Relaxed surfaces of Cu2BeGeSe4 (I-4)

Miller indices refer to the conventional cell with roughly a = 5.5 Å, c = 10.8 Å. A slab's termination, or an adsorbate's site, needn't be the most stable one. Unless it was free, the lattice is the bulk crystal's, which may come from another functional.

A (101) slab (6 Be, 12 Cu, 6 Ge and 24 Se atoms), relaxed in r2SCAN with the first 22 atoms held:
48
Lattice="6.6159 0 0 -2.038 10.0096 0 0 0 28.8223" pbc="T T F"
Se -0.006 1.443 11.328
Se 2.283 6.448 11.328
Cu 4.327 1.047 11.964
Cu 0 6.052 11.964
Se 3.242 3.126 12.485
Se -1.085 8.131 12.485
Cu 1.019 2.56 13.188
Cu 3.308 7.565 13.188
Se -0.004 4.613 13.889
Se 2.285 9.618 13.889
Ge 4.327 4.073 14.411
Ge 0 9.078 14.411
Se 0.845 1.056 15.049
Se 3.134 6.061 15.049
Be 5.346 0.581 15.635
Be 1.019 5.586 15.635
Se 4.321 2.49 16.222
Se -0.006 7.495 16.222
Cu 2.038 2.094 16.858
Cu 4.327 7.099 16.858
Se 0.953 4.173 17.379
Se 3.242 9.178 17.379
Se 5.552 2.473 7.457
Se 1.34 7.16 7.463
Cu 6.014 0.366 7.983
Cu 3.7 1.732 8.743
Cu -0.54 6.638 8.682
Se 2.285 3.632 8.932
Se 4.564 8.478 9.027
Ge 2.214 7.934 9.413
Ge 0.051 3.048 9.48
Se 5.414 4.997 10.197
Se 1.1 9.981 10.165
Be 3.258 4.548 10.686
Be -1.028 9.57 10.712
Cu 5.377 3.523 18.121
Cu 1.082 8.457 18.168
Se 2.095 0.582 18.701
Se 4.24 5.598 18.717
Ge 6.369 0.281 19.242
Ge 1.976 4.996 19.346
Be 3.104 2.015 19.942
Be 5.149 7.061 19.932
Se 5.251 2.18 20.112
Se 0.683 6.903 20.125
Cu 2.356 8.379 20.366
Se 2.096 3.497 21.1
Se 4.461 8.738 21.101

A (213) slab (6 Be, 12 Cu, 6 Ge and 24 Se atoms), relaxed in r2SCAN with the first 18 atoms held:
48
Lattice="6.6159 0 0 2.289 12.0912 0 0 0 26.1537" pbc="T T F"
Be 7.635 8.574 10.981
Se 0.953 0.474 11.122
Cu 4.327 10.453 11.487
Se 4.323 2.402 11.803
Cu 5.346 0.24 11.994
Se 0.845 4.196 12.278
Ge 2.038 2.119 12.5
Se 4.321 5.982 12.771
Be 5.346 3.998 13.006
Se 7.569 7.989 13.147
Cu 2.038 5.876 13.513
Se 4.323 9.917 13.829
Cu 5.346 7.755 14.019
Se 7.461 11.71 14.304
Ge 2.038 9.634 14.526
Se 2.032 1.405 14.797
Be 5.346 11.513 15.032
Se 5.28 3.412 15.173
Se 5.589 10.015 6.827
Se 2.327 11.672 7.699
Se 3.184 1.387 8.205
Cu 6.012 8.29 8.168
Cu 3.726 9.838 8.268
Ge 6.678 11.444 8.418
Se 6.653 3.059 8.626
Be 1.038 1.162 8.953
Se 3.269 5.073 8.988
Cu 4.447 3.033 9.417
Se 6.599 6.896 9.833
Cu 1.111 4.676 9.903
Se 3.122 8.747 10.248
Ge 4.258 6.602 10.452
Se 6.614 10.576 10.723
Cu 6.352 1.27 15.656
Se 2.006 5.217 15.805
Cu 3.111 3.056 16.163
Se 5.161 7.075 16.365
Be 3.02 6.955 16.467
Ge 6.345 4.981 16.636
Se 2.062 8.865 16.85
Cu 6.351 8.948 16.987
Se 5.359 11.013 17.186
Cu 3.069 10.909 17.506
Se 6.269 0.753 18.011
Be 0.831 2.507 18.45
Se 2.964 2.609 18.484
Se 6.399 4.37 18.836
Ge 3.941 0.432 19.045
